Relaxed structures from a DFT study of CoCp2 adsorbed on Si(100)-(2×1), with one Cl on each dimer atom

They can include metastable forms and reference structures, such as a clean host or a free molecule. Learned potentials proposed many of the starting structures, and made any amorphous part.

A slab (C10Cl8CoH26Si56, net moment 1 μB), relaxed in r2SCAN+rVV10 with the first 32 atoms held:
101
Lattice="10.8715 0 0 0 10.8715 0 0 0 32" pbc="T T F"
H 0.805 0.805 5.004
H 6.24 0.804 5
H 1.913 1.913 5.004
H 7.35 1.914 5
H 3.523 3.523 5.004
H 8.958 3.522 5
H 4.63 4.63 5.004
H 10.068 4.632 5
H 0.804 6.24 5
H 6.241 6.241 5.004
H 7.348 7.348 5.004
H 1.914 7.35 5
H 3.522 8.958 5
H 8.959 8.959 5.004
H 4.632 10.068 5
H 10.066 10.066 5.004
Si 0 0 5.927
Si 5.436 0 5.927
Si 2.718 2.718 5.927
Si 8.154 2.718 5.927
Si 0 5.436 5.927
Si 5.436 5.436 5.927
Si 2.718 8.154 5.927
Si 8.154 8.154 5.927
Si 4.077 1.359 7.286
Si 9.513 1.359 7.286
Si 1.359 4.077 7.286
Si 6.795 4.077 7.286
Si 4.077 6.795 7.286
Si 9.513 6.795 7.286
Si 1.359 9.513 7.286
Si 6.795 9.513 7.286
Si 8.133 0.021 8.642
Si 5.456 2.698 8.642
Si 10.852 2.739 8.64
Si 8.175 5.416 8.64
Si 2.699 5.455 8.642
Si 0.019 8.135 8.642
Si 5.415 8.174 8.639
Si 2.738 10.851 8.64
Si 1.359 1.36 9.921
Si 4.077 4.077 9.927
Si 6.794 6.795 9.921
Si 9.512 9.513 9.927
Si 6.795 1.359 10.073
Si 9.514 4.079 10.068
Si 1.359 6.795 10.071
Si 4.075 9.511 10.068
Si 0 0.005 11.233
Si 2.718 2.715 11.235
Si 5.44 5.436 11.234
Si 8.148 8.154 11.233
Si 8.157 2.722 11.46
Si 0.001 5.436 11.462
Si 2.718 8.154 11.462
Si 5.432 10.869 11.46
Si 9.579 1.301 12.711
Si 4.011 1.419 12.712
Si 1.423 4.008 12.712
Si 6.735 4.144 12.711
Si 4.146 6.732 12.71
Si 9.442 6.858 12.708
Si 6.853 9.447 12.712
Si 1.296 9.583 12.708
Si 2.21 0.507 13.91
Si 0.508 2.211 13.91
Si 4.941 3.213 13.899
Si 3.243 4.913 13.88
Si 7.646 5.945 13.91
Si 5.942 7.646 13.911
Si 10.347 8.678 13.874
Si 8.649 10.377 13.897
Cl 10.817 8.204 15.848
Cl 2.702 0.004 15.865
Cl 0.014 2.712 15.866
Cl 5.426 2.729 15.854
Cl 2.779 5.385 15.857
Cl 8.148 5.45 15.864
Cl 5.439 8.139 15.867
Cl 8.166 10.859 15.854
H 0.195 5.61 16.984
H 2.529 7.97 17.008
C 0.161 5.613 18.061
C 2.505 8.001 18.085
H 9.47 7.137 18.503
H 0.933 9.521 18.502
H 1.737 4.119 18.592
H 4.03 6.463 18.64
C 0.982 4.816 18.922
C 10.183 6.413 18.866
C 1.669 8.827 18.877
C 3.308 7.199 18.959
Co 1.309 6.818 19.273
C 10.516 6.153 20.228
C 1.912 8.497 20.243
C 0.649 5.134 20.262
C 2.957 7.52 20.293
H 1.112 4.731 21.149
H 10.079 6.637 21.089
H 1.401 8.919 21.095
H 3.356 7.064 21.186

A slab (C10Cl8CoH26Si56, net moment 1 μB), relaxed in r2SCAN+rVV10 with the first 32 atoms held:
101
Lattice="10.8715 0 0 0 10.8715 0 0 0 32" pbc="T T F"
H 0.805 0.805 5.004
H 6.24 0.804 5
H 1.913 1.913 5.004
H 7.35 1.914 5
H 3.523 3.523 5.004
H 8.958 3.522 5
H 4.63 4.63 5.004
H 10.068 4.632 5
H 0.804 6.24 5
H 6.241 6.241 5.004
H 7.348 7.348 5.004
H 1.914 7.35 5
H 3.522 8.958 5
H 8.959 8.959 5.004
H 4.632 10.068 5
H 10.066 10.066 5.004
Si 0 0 5.927
Si 5.436 0 5.927
Si 2.718 2.718 5.927
Si 8.154 2.718 5.927
Si 0 5.436 5.927
Si 5.436 5.436 5.927
Si 2.718 8.154 5.927
Si 8.154 8.154 5.927
Si 4.077 1.359 7.286
Si 9.513 1.359 7.286
Si 1.359 4.077 7.286
Si 6.795 4.077 7.286
Si 4.077 6.795 7.286
Si 9.513 6.795 7.286
Si 1.359 9.513 7.286
Si 6.795 9.513 7.286
Si 8.133 0.021 8.641
Si 5.455 2.698 8.64
Si 10.852 2.738 8.642
Si 8.175 5.416 8.639
Si 2.698 5.456 8.642
Si 0.021 8.132 8.638
Si 5.416 8.174 8.642
Si 2.738 10.853 8.64
Si 1.36 1.359 9.926
Si 4.078 4.077 9.925
Si 6.799 6.795 9.922
Si 9.512 9.508 9.92
Si 6.791 1.36 10.069
Si 9.512 4.078 10.07
Si 1.358 6.796 10.07
Si 4.077 9.516 10.07
Si 2.719 2.719 11.237
Si 5.444 5.434 11.23
Si 8.154 8.154 11.236
Si 0.001 10.863 11.228
Si 5.435 0.002 11.466
Si 8.149 2.72 11.458
Si 10.868 5.441 11.461
Si 2.717 8.157 11.459
Si 9.569 1.283 12.691
Si 4.011 1.426 12.718
Si 1.42 4.018 12.709
Si 6.732 4.144 12.717
Si 4.152 6.738 12.695
Si 9.446 6.862 12.717
Si 6.86 9.448 12.713
Si 1.292 9.575 12.715
Si 2.205 0.509 13.902
Si 0.496 2.203 13.868
Si 4.926 3.231 13.907
Si 3.233 4.941 13.876
Si 7.644 5.947 13.91
Si 5.941 7.651 13.908
Si 10.362 8.664 13.91
Si 8.658 10.367 13.908
Cl 10.813 2.678 15.819
Cl 2.76 5.492 15.831
Cl 2.674 0.042 15.872
Cl 8.155 0.005 15.853
Cl 5.391 2.76 15.876
Cl 8.136 5.457 15.868
Cl 5.434 8.157 15.852
Cl 10.855 8.17 15.868
H 0.207 5.253 16.98
H 2.512 2.949 17.131
C 0.113 5.262 18.054
C 2.458 2.924 18.206
H 9.418 3.711 18.416
H 0.893 1.376 18.573
H 1.609 6.805 18.662
C 10.096 4.449 18.817
H 3.953 4.471 18.802
C 0.85 6.093 18.947
C 1.603 2.082 18.976
C 3.229 3.727 19.096
Co 1.2 4.084 19.33
C 10.33 4.727 20.187
C 1.795 2.41 20.341
C 0.469 5.743 20.268
C 2.8 3.432 20.416
H 9.853 4.245 21.026
H 1.262 1.988 21.179
H 0.878 6.154 21.178
H 3.152 3.905 21.32

A slab (C10Cl8CoH26Si56, net moment 1 μB), relaxed in r2SCAN+rVV10 with the first 32 atoms held:
101
Lattice="10.8715 0 0 0 10.8715 0 0 0 32" pbc="T T F"
H 0.805 0.805 5.004
H 6.24 0.804 5
H 1.913 1.913 5.004
H 7.35 1.914 5
H 3.523 3.523 5.004
H 8.958 3.522 5
H 4.63 4.63 5.004
H 10.068 4.632 5
H 0.804 6.24 5
H 6.241 6.241 5.004
H 7.348 7.348 5.004
H 1.914 7.35 5
H 3.522 8.958 5
H 8.959 8.959 5.004
H 4.632 10.068 5
H 10.066 10.066 5.004
Si 0 0 5.927
Si 5.436 0 5.927
Si 2.718 2.718 5.927
Si 8.154 2.718 5.927
Si 0 5.436 5.927
Si 5.436 5.436 5.927
Si 2.718 8.154 5.927
Si 8.154 8.154 5.927
Si 4.077 1.359 7.286
Si 9.513 1.359 7.286
Si 1.359 4.077 7.286
Si 6.795 4.077 7.286
Si 4.077 6.795 7.286
Si 9.513 6.795 7.286
Si 1.359 9.513 7.286
Si 6.795 9.513 7.286
Si 8.134 0.021 8.64
Si 5.456 2.697 8.64
Si 10.853 2.737 8.642
Si 8.175 5.415 8.64
Si 2.697 5.456 8.64
Si 0.021 8.134 8.64
Si 5.415 8.175 8.64
Si 2.737 10.853 8.642
Si 1.359 1.359 9.93
Si 4.072 4.072 9.921
Si 6.795 6.795 9.92
Si 9.518 9.517 9.921
Si 6.795 1.359 10.07
Si 9.514 4.076 10.071
Si 1.359 6.795 10.07
Si 4.076 9.514 10.071
Si 0.001 0 11.241
Si 2.718 2.718 11.241
Si 5.433 5.433 11.223
Si 8.157 8.157 11.223
Si 5.434 0.003 11.462
Si 8.156 2.716 11.462
Si 0.003 5.434 11.462
Si 2.715 8.156 11.462
Si 9.579 1.296 12.719
Si 4.011 1.423 12.72
Si 1.423 4.011 12.719
Si 6.723 4.139 12.7
Si 4.139 6.723 12.698
Si 9.451 6.867 12.7
Si 6.867 9.451 12.699
Si 1.296 9.579 12.719
Si 2.211 0.508 13.916
Si 0.507 2.211 13.916
Si 4.929 3.227 13.906
Si 3.226 4.93 13.905
Si 7.648 5.941 13.877
Si 5.94 7.649 13.874
Si 10.363 8.661 13.906
Si 8.66 10.364 13.905
Cl 8.204 5.385 15.809
Cl 5.381 8.208 15.803
Cl 2.702 0.016 15.869
Cl 0.015 2.704 15.867
Cl 5.436 2.747 15.863
Cl 2.744 5.437 15.862
Cl 10.845 8.154 15.863
Cl 8.153 10.848 15.861
H 5.652 5.641 17.105
H 7.952 7.942 17.089
C 5.616 5.644 18.181
C 7.958 7.984 18.165
H 4.069 7.192 18.611
H 6.414 9.537 18.596
H 7.152 4.114 18.719
H 9.49 6.451 18.699
C 6.408 4.827 19.041
C 4.77 6.461 18.983
C 8.781 7.197 19.023
C 7.147 8.837 18.967
Co 6.771 6.838 19.378
C 5.087 6.203 20.341
C 7.416 8.528 20.325
C 6.1 5.186 20.377
C 8.432 7.514 20.36
H 4.658 6.695 21.2
H 8.838 7.059 21.25
H 6.931 8.963 21.185
H 6.561 4.787 21.268
